Relaxed structures from a DFT study of these cases:
- a top Ti atom (originally bonded to 5 O) carrying 1 hfac (the surface has 1 H on its O atoms) on bare anatase TiO2(101)
- the reaction Ti(hfac)* + Hhfac(g) → Ti(hfac)2* + H* (on O) at a top Ti atom (originally bonded to 5 O) on bare anatase TiO2(101)
- a top Ti atom (originally bonded to 5 O) carrying 2 hfac (the surface has 2 H on its O atoms) on bare anatase TiO2(101)

They can include metastable forms and reference structures, such as a clean host or a free molecule. Learned potentials proposed many of the starting structures, and made any amorphous part.

A slab (C10F12H4O132Ti64), relaxed in r2SCAN+rVV10 with the first 48 atoms held:
222
Lattice="12.7285 0 0 -3.7716 12.1569 0 0 0 32.5" pbc="T T F"
O 11.499 0.903 6
O 6.255 2.423 6
O 1.01 3.942 6
O 8.494 5.462 6
O 3.249 6.982 6
O -1.995 8.501 6
O 5.488 10.021 6
O 0.244 11.54 6
O 8.688 0.63 6.66
O 3.443 2.15 6.66
O 10.927 3.67 6.66
O 5.682 5.189 6.66
O 0.438 6.709 6.66
O 7.922 8.229 6.66
O 2.677 9.748 6.66
O -2.568 11.268 6.66
Ti 2.732 0.33 6.878
Ti 10.216 1.849 6.878
Ti 4.971 3.369 6.878
Ti -0.273 4.889 6.878
Ti 7.211 6.408 6.878
Ti 1.966 7.928 6.878
Ti 9.45 9.448 6.878
Ti 4.205 10.967 6.878
Ti 12.449 0.203 7.408
O 1.151 1.494 7.402
Ti 7.205 1.722 7.408
O 8.635 3.014 7.402
Ti 1.96 3.242 7.408
O 3.39 4.533 7.402
Ti 9.444 4.762 7.408
O -1.854 6.053 7.402
Ti 4.199 6.281 7.408
O 5.63 7.573 7.402
Ti -1.045 7.801 7.408
O 0.385 9.092 7.402
Ti 6.439 9.32 7.408
O 7.869 10.612 7.402
Ti 1.194 10.84 7.408
O 2.624 12.132 7.402
O 10.98 1.286 8.378
O 5.735 2.806 8.378
O 0.491 4.326 8.378
O 7.974 5.845 8.378
O 2.73 7.365 8.378
O -2.515 8.884 8.378
O 4.969 10.404 8.378
O -0.276 11.924 8.378
O 9.789 4.512 9.444
O -3.707 12.109 9.449
O 7.547 1.47 9.453
O 2.304 2.988 9.456
O 4.545 6.031 9.455
O -0.699 7.547 9.458
O 6.78 9.066 9.45
O 1.538 10.586 9.456
Ti 11.39 0.986 10.321
Ti 6.137 2.502 10.321
Ti 0.903 4.023 10.323
Ti 8.379 5.553 10.321
Ti 3.125 7.071 10.309
Ti -2.097 8.58 10.315
Ti 5.373 10.108 10.322
Ti 0.142 11.613 10.303
O 4.698 1.225 10.38
O -0.541 2.744 10.381
O 6.935 4.267 10.379
O 1.696 5.783 10.384
O 9.178 7.304 10.381
O 3.933 8.82 10.389
O -1.312 10.342 10.377
O 6.17 11.863 10.38
O 2.371 0.595 10.936
O 9.858 2.115 10.923
O 4.613 3.632 10.928
O -0.63 5.151 10.931
O 6.855 6.67 10.947
O 1.608 8.187 10.934
O 9.09 9.712 10.919
O 3.849 11.232 10.935
Ti 8.433 0.823 10.993
Ti 3.185 2.329 11.001
Ti 10.67 3.86 10.977
Ti 5.431 5.37 10.988
Ti 0.183 6.891 11.022
Ti 7.67 8.427 10.988
Ti 2.433 9.93 11.038
Ti -2.821 11.457 10.989
O 12.237 0.357 11.845
O 6.992 1.883 11.849
O 9.235 4.911 11.836
O 3.98 6.432 11.848
O -1.256 7.957 11.849
O 6.229 9.478 11.845
O 0.97 11.005 11.84
O 1.756 3.404 11.855
O 11.009 3.611 12.947
O 8.773 0.584 12.957
O 3.538 2.105 12.968
O 5.739 5.115 12.971
O 0.518 6.641 12.981
O 8.009 8.195 12.958
O 2.734 9.701 12.967
O -2.5 11.196 12.951
Ti 12.584 0.108 13.81
Ti 7.322 1.618 13.808
Ti 2.096 3.146 13.813
Ti 9.58 4.679 13.799
Ti 4.286 6.212 13.758
Ti -0.899 7.699 13.802
Ti 6.558 9.229 13.806
Ti 1.329 10.732 13.761
O 5.9 0.342 13.86
O 0.663 1.859 13.871
O 8.136 3.379 13.875
O 2.911 4.889 13.915
O 10.382 6.42 13.858
O 5.127 7.937 13.863
O -0.113 9.452 13.862
O 7.388 10.963 13.891
O 11.065 1.225 14.415
O 0.578 4.26 14.431
O 8.056 5.789 14.369
O 2.801 7.298 14.42
O -2.433 8.82 14.446
O 5.054 10.352 14.392
O -0.208 11.872 14.386
Ti 4.376 1.438 14.503
O 5.831 2.741 14.48
Ti -0.869 2.983 14.469
Ti 6.642 4.49 14.469
Ti 8.864 7.545 14.471
Ti -1.627 10.58 14.476
Ti 5.859 12.094 14.483
Ti 1.378 6.004 14.575
Ti 3.655 9.035 14.607
O 8.201 0.961 15.346
O 10.449 4.037 15.337
O -3.034 11.636 15.344
O 2.973 2.493 15.361
O 5.222 5.615 15.368
O -0.058 7.059 15.359
O 7.398 8.523 15.363
O 2.138 10.14 15.356
O -0.501 2.694 16.418
O 7.05 4.326 16.433
O 9.21 7.2 16.413
O 3.949 8.842 16.414
O -1.219 10.323 16.417
O 6.245 11.786 16.425
O 4.746 1.108 16.451
O 1.746 5.732 16.491
Ti 5.372 5.399 17.237
Ti 2.585 9.783 17.202
O 9.315 2.51 17.331
O 8.562 10.091 17.337
Ti 8.499 0.694 17.359
O 1.886 0.957 17.429
Ti 3.29 2.27 17.373
Ti 10.798 3.792 17.385
O 4.108 4.04 17.386
O -1.159 5.517 17.4
Ti 0.296 6.833 17.366
Ti 7.783 8.362 17.362
O 1.105 8.568 17.366
Ti -2.704 11.372 17.378
O 3.343 11.559 17.407
O 6.378 7.016 17.748
Ti 7.843 3.624 17.843
Ti 0.291 2.137 17.907
Ti 10.014 6.712 17.919
Ti -0.458 9.75 17.919
Ti 7.019 11.267 17.947
Ti 5.503 0.559 17.976
O 1.786 3.354 18.037
O 4.021 6.483 18
O 12.302 0.318 18.099
O 7.061 1.815 18.098
Ti 2.501 5.209 18.127
O -1.195 7.92 18.096
O 9.265 4.869 18.184
O 6.305 9.41 18.178
O 1.032 10.94 18.159
O 9.478 0.065 18.782
O 4.286 1.653 18.809
O 11.721 3.068 18.791
O 1.167 6.193 18.842
O 8.801 7.742 18.773
O -1.795 10.649 18.787
O 6.341 4.387 18.867
Ti 5.123 8.028 18.856
O 3.458 9.036 18.866
H 5.747 3.709 19.224
H 3.42 9.711 19.596
O 3.084 4.769 20.017
F 7.924 10.773 20.194
O 5.219 6.648 20.308
O 3.155 11.201 20.352
O 5.356 9.154 20.554
F 7.845 6.346 20.81
F 2.058 2.501 20.895
F 6.194 1.44 21.04
F 8.301 1.938 20.991
C 3.601 4.307 21.051
C 5.574 5.767 21.132
C 5.849 10.166 21.138
C 3.964 11.771 21.088
F 7.882 8.936 21.348
C 7.375 10.151 21.307
C 7.397 1.074 21.494
C 4.808 4.71 21.621
C 5.221 11.318 21.558
C 6.992 5.891 21.717
C 2.808 3.187 21.759
H 5.812 12.025 22.123
F 7.452 4.713 22.165
F 3.608 2.329 22.398
H 5.21 4.125 22.433
F 7.807 10.839 22.36
F 1.988 3.744 22.666
F 7.401 1.22 22.827
F 6.972 6.742 22.759

A slab (C10F12H4O132Ti64), relaxed in r2SCAN+rVV10 with the first 48 atoms held:
222
Lattice="12.7285 0 0 -3.7716 12.1569 0 0 0 32.5" pbc="T T F"
O 11.499 0.903 6
O 6.255 2.423 6
O 1.01 3.942 6
O 8.494 5.462 6
O 3.249 6.982 6
O -1.995 8.501 6
O 5.488 10.021 6
O 0.244 11.54 6
O 8.688 0.63 6.66
O 3.443 2.15 6.66
O 10.927 3.67 6.66
O 5.682 5.189 6.66
O 0.438 6.709 6.66
O 7.922 8.229 6.66
O 2.677 9.748 6.66
O -2.568 11.268 6.66
Ti 2.732 0.33 6.878
Ti 10.216 1.849 6.878
Ti 4.971 3.369 6.878
Ti -0.273 4.889 6.878
Ti 7.211 6.408 6.878
Ti 1.966 7.928 6.878
Ti 9.45 9.448 6.878
Ti 4.205 10.967 6.878
Ti 12.449 0.203 7.408
O 1.151 1.494 7.402
Ti 7.205 1.722 7.408
O 8.635 3.014 7.402
Ti 1.96 3.242 7.408
O 3.39 4.533 7.402
Ti 9.444 4.762 7.408
O -1.854 6.053 7.402
Ti 4.199 6.281 7.408
O 5.63 7.573 7.402
Ti -1.045 7.801 7.408
O 0.385 9.092 7.402
Ti 6.439 9.32 7.408
O 7.869 10.612 7.402
Ti 1.194 10.84 7.408
O 2.624 12.132 7.402
O 10.98 1.286 8.378
O 5.735 2.806 8.378
O 0.491 4.326 8.378
O 7.974 5.845 8.378
O 2.73 7.365 8.378
O -2.515 8.884 8.378
O 4.969 10.404 8.378
O -0.276 11.924 8.378
O 9.789 4.512 9.445
O -3.708 12.108 9.449
O 7.548 1.468 9.45
O 2.303 2.989 9.453
O 4.543 6.03 9.454
O -0.698 7.547 9.458
O 6.78 9.066 9.451
O 1.539 10.586 9.459
Ti 11.39 0.986 10.321
Ti 6.136 2.501 10.32
Ti 0.902 4.025 10.323
Ti 8.38 5.552 10.321
Ti 3.126 7.073 10.309
Ti -2.098 8.58 10.317
Ti 5.374 10.108 10.322
Ti 0.144 11.61 10.304
O 4.698 1.223 10.38
O -0.542 2.744 10.381
O 6.935 4.265 10.379
O 1.696 5.785 10.382
O 9.178 7.303 10.382
O 3.934 8.822 10.39
O -1.311 10.34 10.378
O 6.171 11.863 10.379
O 2.37 0.594 10.928
O 9.858 2.115 10.924
O 4.613 3.63 10.928
O -0.629 5.152 10.933
O 6.854 6.67 10.941
O 1.609 8.189 10.937
O 9.092 9.711 10.924
O 3.85 11.231 10.938
Ti 8.434 0.823 10.989
Ti 3.183 2.328 10.996
Ti 10.67 3.86 10.979
Ti 5.43 5.37 10.985
Ti 0.183 6.893 11.019
Ti 7.669 8.425 10.987
Ti 2.433 9.93 11.044
Ti -2.82 11.457 10.988
O 12.237 0.357 11.846
O 6.994 1.876 11.845
O 9.233 4.913 11.838
O 3.982 6.438 11.848
O -1.254 7.956 11.85
O 6.232 9.481 11.847
O 0.97 11.001 11.844
O 1.758 3.408 11.852
O 11.009 3.611 12.947
O -2.495 11.2 12.95
O 8.777 0.581 12.958
O 3.526 2.093 12.959
O 5.741 5.123 12.963
O 0.523 6.644 12.981
O 8.003 8.183 12.96
O 2.739 9.699 12.977
Ti 12.586 0.107 13.809
Ti 7.321 1.609 13.804
Ti 2.099 3.151 13.81
Ti 9.581 4.674 13.803
Ti 4.291 6.22 13.758
Ti -0.897 7.698 13.805
Ti 6.562 9.232 13.808
Ti 1.335 10.725 13.767
O 5.903 0.332 13.86
O 0.667 1.858 13.872
O 8.138 3.374 13.866
O 2.916 4.894 13.91
O 10.381 6.417 13.859
O 5.13 7.944 13.868
O -0.106 9.448 13.867
O 7.389 10.966 13.892
O 11.068 1.224 14.416
O 5.819 2.737 14.428
O 0.581 4.263 14.423
O 8.061 5.778 14.403
O 2.808 7.302 14.432
O -2.432 8.82 14.43
O 5.059 10.354 14.403
O -0.206 11.867 14.393
Ti 4.373 1.437 14.49
Ti -0.862 2.982 14.467
Ti 6.64 4.479 14.453
Ti 8.867 7.542 14.47
Ti -1.624 10.578 14.475
Ti 5.859 12.1 14.487
Ti 1.381 6.009 14.568
Ti 3.663 9.038 14.626
O 8.195 0.956 15.35
O 10.451 4.033 15.338
O -3.034 11.625 15.343
O 2.985 2.503 15.354
O 5.238 5.625 15.36
O -0.052 7.061 15.362
O 7.408 8.533 15.365
O 2.148 10.144 15.372
O 4.765 1.124 16.438
O -0.488 2.697 16.405
O 6.982 4.21 16.404
O 9.235 7.235 16.411
O 3.964 8.852 16.435
O -1.221 10.306 16.417
O 6.244 11.798 16.439
O 1.751 5.726 16.484
Ti 5.39 5.409 17.23
Ti 2.584 9.788 17.22
O 9.333 2.493 17.339
Ti 8.516 0.687 17.371
O 1.894 0.957 17.402
Ti 3.306 2.271 17.371
Ti 10.799 3.796 17.381
O 4.167 4.024 17.415
O -1.139 5.517 17.395
Ti 0.309 6.824 17.376
Ti 7.793 8.369 17.36
O 1.115 8.562 17.378
O 8.578 10.088 17.371
Ti -2.688 11.381 17.374
O 3.352 11.562 17.453
O 6.358 7.067 17.706
Ti 7.816 3.573 17.814
Ti 0.304 2.145 17.892
Ti 10.02 6.698 17.91
Ti -0.458 9.74 17.922
Ti 5.493 0.56 17.965
O 1.806 3.355 18.015
O 4.02 6.479 17.965
Ti 7.032 11.28 17.961
O 12.314 0.33 18.082
O 7.05 1.834 18.098
O 9.284 4.859 18.136
Ti 2.527 5.207 18.103
O -1.188 7.912 18.115
O 1.039 10.934 18.148
O 6.318 9.439 18.183
O 9.482 0.066 18.801
O 4.247 1.588 18.804
O 11.739 3.074 18.783
O 1.196 6.176 18.843
O 8.765 7.665 18.784
Ti 5.113 8.062 18.833
O -1.776 10.663 18.789
O 6.555 4.644 18.864
O 3.461 9.034 18.883
H 6.968 5.399 19.306
H 3.386 9.658 19.672
O 3.145 4.733 19.991
F 7.883 10.987 20.206
O 5.17 6.655 20.281
O 5.428 9.125 20.54
O 3.074 10.874 20.617
F 1.994 2.572 20.9
F 6.45 1.356 20.972
C 3.596 4.329 21.068
F 8.018 9.044 21.144
F 7.709 6.422 21.22
C 5.888 10.132 21.15
C 5.41 5.953 21.306
C 7.421 10.21 21.26
C 3.85 11.493 21.356
C 2.896 3.112 21.718
C 5.194 11.202 21.676
C 4.683 4.873 21.769
C 7.013 0.627 21.95
F 3.782 2.172 22.061
C 6.685 6.314 22.085
H 5.746 11.927 22.253
F 7.839 10.813 22.368
F 7.909 1.408 22.57
H 5.005 4.383 22.674
F 6.538 7.482 22.724
F 6.057 0.317 22.834
F 2.262 3.508 22.836
F 7.019 5.396 22.996

A slab (C10F12H4O132Ti64), relaxed in r2SCAN+rVV10 with the first 48 atoms held:
222
Lattice="12.7285 0 0 -3.7716 12.1569 0 0 0 32.5" pbc="T T F"
O 11.499 0.903 6
O 6.255 2.423 6
O 1.01 3.942 6
O 8.494 5.462 6
O 3.249 6.982 6
O -1.995 8.501 6
O 5.488 10.021 6
O 0.244 11.54 6
O 8.688 0.63 6.66
O 3.443 2.15 6.66
O 10.927 3.67 6.66
O 5.682 5.189 6.66
O 0.438 6.709 6.66
O 7.922 8.229 6.66
O 2.677 9.748 6.66
O -2.568 11.268 6.66
Ti 2.732 0.33 6.878
Ti 10.216 1.849 6.878
Ti 4.971 3.369 6.878
Ti -0.273 4.889 6.878
Ti 7.211 6.408 6.878
Ti 1.966 7.928 6.878
Ti 9.45 9.448 6.878
Ti 4.205 10.967 6.878
Ti 12.449 0.203 7.408
O 1.151 1.494 7.402
Ti 7.205 1.722 7.408
O 8.635 3.014 7.402
Ti 1.96 3.242 7.408
O 3.39 4.533 7.402
Ti 9.444 4.762 7.408
O -1.854 6.053 7.402
Ti 4.199 6.281 7.408
O 5.63 7.573 7.402
Ti -1.045 7.801 7.408
O 0.385 9.092 7.402
Ti 6.439 9.32 7.408
O 7.869 10.612 7.402
Ti 1.194 10.84 7.408
O 2.624 12.132 7.402
O 10.98 1.286 8.378
O 5.735 2.806 8.378
O 0.491 4.326 8.378
O 7.974 5.845 8.378
O 2.73 7.365 8.378
O -2.515 8.884 8.378
O 4.969 10.404 8.378
O -0.276 11.924 8.378
O 9.791 4.51 9.45
O 6.781 9.071 9.443
O -3.707 12.109 9.449
O 7.549 1.468 9.452
O 2.299 2.989 9.451
O 4.538 6.032 9.451
O -0.696 7.543 9.463
O 1.541 10.585 9.467
Ti 11.392 0.988 10.319
Ti 6.126 2.508 10.31
Ti 0.896 4.027 10.321
Ti 8.379 5.549 10.321
Ti 3.127 7.071 10.316
Ti -2.097 8.584 10.314
Ti 5.367 10.106 10.314
Ti 0.162 11.597 10.307
O 4.7 1.22 10.382
O -0.548 2.747 10.38
O 6.935 4.264 10.379
O 1.689 5.785 10.382
O 9.183 7.303 10.379
O 3.932 8.823 10.388
O -1.305 10.338 10.383
O 6.169 11.866 10.377
O 2.37 0.594 10.925
O 9.857 2.115 10.934
O 4.61 3.629 10.916
O 6.853 6.673 10.923
O 1.608 8.187 10.945
O 9.096 9.713 10.915
O 3.851 11.231 10.947
Ti 8.438 0.82 10.984
Ti 3.178 2.322 10.989
Ti 10.667 3.862 10.991
O -0.63 5.152 10.951
Ti 5.426 5.376 10.984
Ti 0.188 6.892 11.023
Ti 7.674 8.424 10.976
Ti -2.814 11.46 10.991
Ti 2.441 9.923 11.079
O 12.24 0.359 11.843
O 6.986 1.877 11.845
O 1.75 3.404 11.846
O 9.233 4.917 11.841
O 3.974 6.443 11.849
O 6.227 9.477 11.836
O -1.251 7.958 11.855
O 0.976 10.999 11.861
O 5.738 5.13 12.934
O 8.004 8.189 12.934
O 8.766 0.587 12.966
O 3.517 2.098 12.952
O 10.998 3.61 12.966
O 0.532 6.655 13.006
O 2.748 9.682 12.991
O -2.493 11.204 12.957
Ti 12.587 0.117 13.804
Ti 7.293 1.645 13.764
Ti 2.075 3.154 13.802
Ti 9.568 4.678 13.811
Ti 4.296 6.218 13.786
Ti -0.912 7.712 13.79
Ti 6.545 9.231 13.781
Ti 1.359 10.708 13.789
O 5.904 0.331 13.878
O 0.645 1.868 13.864
O 8.139 3.374 13.862
O 2.878 4.908 13.899
O 10.384 6.421 13.864
O 5.128 7.941 13.889
O -0.104 9.451 13.892
O 7.367 10.988 13.868
O 11.061 1.225 14.446
O 5.81 2.744 14.409
O 0.564 4.261 14.439
Ti 6.617 4.504 14.443
O 8.046 5.796 14.359
O -2.432 8.828 14.429
O 5.054 10.358 14.402
O -0.204 11.865 14.404
Ti 4.358 1.437 14.476
Ti -0.883 2.987 14.496
O 2.82 7.291 14.532
Ti 8.859 7.554 14.455
Ti -1.624 10.588 14.495
Ti 5.865 12.09 14.466
Ti 1.382 6.001 14.583
Ti 3.676 9.033 14.726
O 2.95 2.495 15.339
O 5.211 5.555 15.311
O 7.433 8.584 15.319
O -3.046 11.637 15.341
O 8.182 0.998 15.366
O 10.43 4.036 15.361
O -0.082 7.071 15.38
O 2.177 10.115 15.383
O 4.742 1.16 16.421
O -0.506 2.701 16.441
O 7.018 4.276 16.378
O 9.196 7.217 16.396
O 6.188 11.808 16.446
O 1.634 5.693 16.537
O 4.064 8.914 16.515
O -1.241 10.324 16.452
Ti 8.44 0.835 17.25
O 4.043 4.059 17.336
Ti 5.478 5.408 17.282
Ti 0.231 6.893 17.3
Ti 7.712 8.322 17.33
O 1.036 8.597 17.346
Ti 2.539 9.863 17.324
O 8.536 10.129 17.31
O 1.845 0.971 17.381
Ti 3.251 2.291 17.362
O 9.322 2.496 17.418
Ti 10.765 3.803 17.408
O -1.16 5.53 17.444
O 6.313 7.099 17.423
Ti -2.711 11.401 17.383
O 3.338 11.623 17.474
O 3.956 6.496 17.832
Ti 5.471 0.616 17.94
Ti 0.268 2.146 17.938
Ti 7.706 3.722 17.908
Ti 9.964 6.709 17.914
Ti 7.058 11.205 17.862
Ti 2.615 5.177 18.048
Ti -0.496 9.761 17.981
O 7.022 1.865 18.085
O 1.77 3.341 18.097
O -1.248 7.931 18.077
O 6.292 9.475 18.129
O 12.284 0.31 18.17
O 9.262 4.885 18.159
O 1.016 10.976 18.157
Ti 4.813 8.226 18.554
O 6.392 4.616 18.735
O 4.218 1.625 18.789
O 11.688 3.064 18.82
O 8.699 7.688 18.759
O 3.248 9.04 18.788
O -1.83 10.695 18.813
O 9.508 0.118 18.866
O 1.223 6.293 18.905
H 9.728 0.726 19.579
H 1.517 6.835 19.688
O 3.281 4.878 19.917
O 5.309 6.902 19.961
F 0.068 8.928 20.239
O 5.126 9.34 20.377
O 2.429 7.653 20.857
C 3.763 4.668 21.046
C 5.471 6.439 21.112
F 2.135 2.94 21.184
C 4.42 9.967 21.201
F 7.416 7.801 21.273
C 2.195 8.798 21.267
C 0.694 9.112 21.463
F 6.448 11.194 21.536
F 8.372 0.169 21.572
C 3.085 9.842 21.577
C 4.783 5.375 21.684
C 3.18 3.465 21.821
F 0.413 10.352 21.849
C 5.163 11.134 21.896
F 4.112 2.511 21.966
C 6.546 7.112 21.994
H 2.689 10.655 22.171
F 0.109 8.26 22.298
H 5.069 5.058 22.677
F 7.221 6.201 22.714
F 5.952 7.951 22.866
F 2.783 3.836 23.048
F 5.111 11.028 23.229

A slab (C10F12H4O132Ti64), relaxed in r2SCAN+rVV10 with the first 48 atoms held:
222
Lattice="12.7285 0 0 -3.7716 12.1569 0 0 0 32.5" pbc="T T F"
O 11.499 0.903 6
O 6.255 2.423 6
O 1.01 3.942 6
O 8.494 5.462 6
O 3.249 6.982 6
O -1.995 8.501 6
O 5.488 10.021 6
O 0.244 11.54 6
O 8.688 0.63 6.66
O 3.443 2.15 6.66
O 10.927 3.67 6.66
O 5.682 5.189 6.66
O 0.438 6.709 6.66
O 7.922 8.229 6.66
O 2.677 9.748 6.66
O -2.568 11.268 6.66
Ti 2.732 0.33 6.878
Ti 10.216 1.849 6.878
Ti 4.971 3.369 6.878
Ti -0.273 4.889 6.878
Ti 7.211 6.408 6.878
Ti 1.966 7.928 6.878
Ti 9.45 9.448 6.878
Ti 4.205 10.967 6.878
Ti 12.449 0.203 7.408
O 1.151 1.494 7.402
Ti 7.205 1.722 7.408
O 8.635 3.014 7.402
Ti 1.96 3.242 7.408
O 3.39 4.533 7.402
Ti 9.444 4.762 7.408
O -1.854 6.053 7.402
Ti 4.199 6.281 7.408
O 5.63 7.573 7.402
Ti -1.045 7.801 7.408
O 0.385 9.092 7.402
Ti 6.439 9.32 7.408
O 7.869 10.612 7.402
Ti 1.194 10.84 7.408
O 2.624 12.132 7.402
O 10.98 1.286 8.378
O 5.735 2.806 8.378
O 0.491 4.326 8.378
O 7.974 5.845 8.378
O 2.73 7.365 8.378
O -2.515 8.884 8.378
O 4.969 10.404 8.378
O -0.276 11.924 8.378
O 2.3 2.991 9.449
O 9.789 4.508 9.449
O 4.543 6.035 9.449
O 6.782 9.068 9.449
O -3.709 12.108 9.449
O 7.549 1.469 9.45
O -0.696 7.545 9.463
O 1.537 10.584 9.457
Ti 11.387 0.984 10.323
Ti 6.138 2.505 10.32
Ti 0.897 4.023 10.322
Ti 8.38 5.547 10.323
Ti 3.131 7.071 10.32
Ti -2.098 8.588 10.314
Ti 5.362 10.111 10.31
Ti 0.152 11.609 10.31
O 4.698 1.226 10.377
O -0.546 2.744 10.381
O 6.94 4.265 10.381
O 1.691 5.784 10.381
O 9.182 7.305 10.378
O 3.934 8.822 10.391
O -1.31 10.338 10.382
O 6.169 11.863 10.378
O 2.368 0.596 10.926
O 9.858 2.114 10.933
O 4.613 3.634 10.917
O -0.63 5.151 10.939
O 6.856 6.673 10.933
O 1.607 8.185 10.946
O 9.095 9.71 10.922
O 3.849 11.231 10.933
Ti 8.43 0.824 10.993
Ti 3.185 2.329 10.986
Ti 10.669 3.859 10.988
Ti 5.424 5.375 10.983
Ti 0.189 6.887 11.013
Ti 7.676 8.42 10.978
Ti -2.818 11.463 10.989
Ti 2.425 9.931 11.054
O 12.234 0.352 11.846
O 6.994 1.878 11.844
O 1.749 3.405 11.848
O 9.244 4.925 11.844
O 3.977 6.427 11.846
O 6.232 9.481 11.841
O 0.971 11.008 11.843
O -1.252 7.95 11.857
O 3.527 2.105 12.944
O 5.752 5.129 12.944
O 8.772 0.576 12.96
O 11.015 3.613 12.96
O 0.52 6.629 13.005
O 8.009 8.186 12.957
O 2.734 9.7 12.967
O -2.495 11.204 12.954
Ti 12.577 0.097 13.812
Ti 7.334 1.624 13.81
Ti 2.082 3.138 13.805
Ti 9.578 4.665 13.812
Ti 4.318 6.204 13.794
Ti -0.899 7.721 13.781
Ti 6.531 9.245 13.757
Ti 1.356 10.723 13.802
O 5.912 0.339 13.865
O 0.655 1.853 13.868
O 8.149 3.379 13.855
O 2.898 4.89 13.913
O 10.396 6.42 13.889
O 5.13 7.937 13.855
O -0.11 9.45 13.862
O 7.384 10.962 13.886
O 11.064 1.219 14.415
O 5.825 2.746 14.42
O 8.069 5.791 14.395
O 2.809 7.282 14.447
O -2.427 8.826 14.423
O 5.056 10.354 14.397
O -0.205 11.872 14.384
Ti 4.379 1.442 14.462
Ti -0.871 2.973 14.486
O 0.577 4.253 14.462
Ti 6.626 4.496 14.453
Ti 8.882 7.539 14.458
Ti -1.619 10.592 14.48
Ti 5.849 12.101 14.494
Ti 1.402 5.989 14.563
Ti 3.645 9.029 14.635
O 2.959 2.479 15.334
O 5.236 5.58 15.337
O 8.22 0.988 15.353
O 10.443 4.018 15.353
O -0.028 7.1 15.393
O 7.401 8.545 15.354
O 2.134 10.125 15.369
O -3.046 11.609 15.352
O 4.756 1.147 16.399
O -0.506 2.656 16.433
O 7.035 4.251 16.383
O 9.255 7.274 16.432
O 3.964 8.831 16.399
O -1.207 10.304 16.423
O 6.256 11.808 16.444
O 1.721 5.72 16.55
Ti 7.62 8.38 17.247
Ti 3.256 2.229 17.349
O 4.055 4.055 17.317
Ti 5.525 5.366 17.32
Ti 0.296 6.891 17.284
Ti 2.667 9.813 17.314
Ti 8.539 0.723 17.395
O 1.864 0.938 17.382
O 9.357 2.483 17.406
Ti 10.766 3.75 17.399
O -1.166 5.544 17.374
O 8.584 10.058 17.389
Ti -2.728 11.335 17.392
O 3.35 11.606 17.377
O 6.356 7.04 17.548
O 1.145 8.546 17.474
Ti 5.514 0.598 17.906
Ti 0.282 2.111 17.929
Ti 7.744 3.65 17.89
Ti 10.072 6.66 17.861
Ti -0.43 9.78 17.93
Ti 6.998 11.24 17.96
O 7.058 1.822 18.11
O 1.79 3.316 18.084
O 9.287 4.882 18.149
Ti 2.657 5.107 18.06
O 4.036 6.459 18.059
O -1.188 7.914 18.119
O 6.3 9.415 18.113
O 1.056 10.965 18.149
O 12.314 0.282 18.172
O 6.416 4.522 18.736
O 9.474 0.021 18.821
O 4.247 1.602 18.765
O 11.734 3.082 18.804
O 3.569 9.248 18.818
O -1.763 10.652 18.802
O 1.179 6.138 18.917
O 8.69 7.614 18.867
Ti 4.888 8.056 18.905
H 8.132 7.218 19.552
H 1.344 6.661 19.712
O 3.342 4.722 19.944
O 5.926 6.725 20.169
O 3.485 7.476 20.491
O 5.624 9.236 20.481
C 3.929 4.41 20.992
F 2.246 2.73 21.14
C 5.931 5.966 21.17
F 8.29 6.054 21.297
F 0.878 7.786 21.326
C 3.199 8.134 21.522
C 5.08 9.645 21.527
C 5.069 4.96 21.597
F 6.955 11.103 21.632
C 3.314 3.216 21.768
F 4.209 2.228 21.912
C 7.175 6.214 22.049
C 3.882 9.204 22.087
C 1.913 7.644 22.199
C 5.847 10.748 22.278
F 5.073 11.836 22.423
H 5.357 4.477 22.52
F 1.994 6.342 22.497
F 7.177 7.48 22.494
F 2.935 3.6 23
H 3.517 9.659 22.994
F 7.287 5.407 23.103
F 1.596 8.311 23.305
F 6.193 10.328 23.507
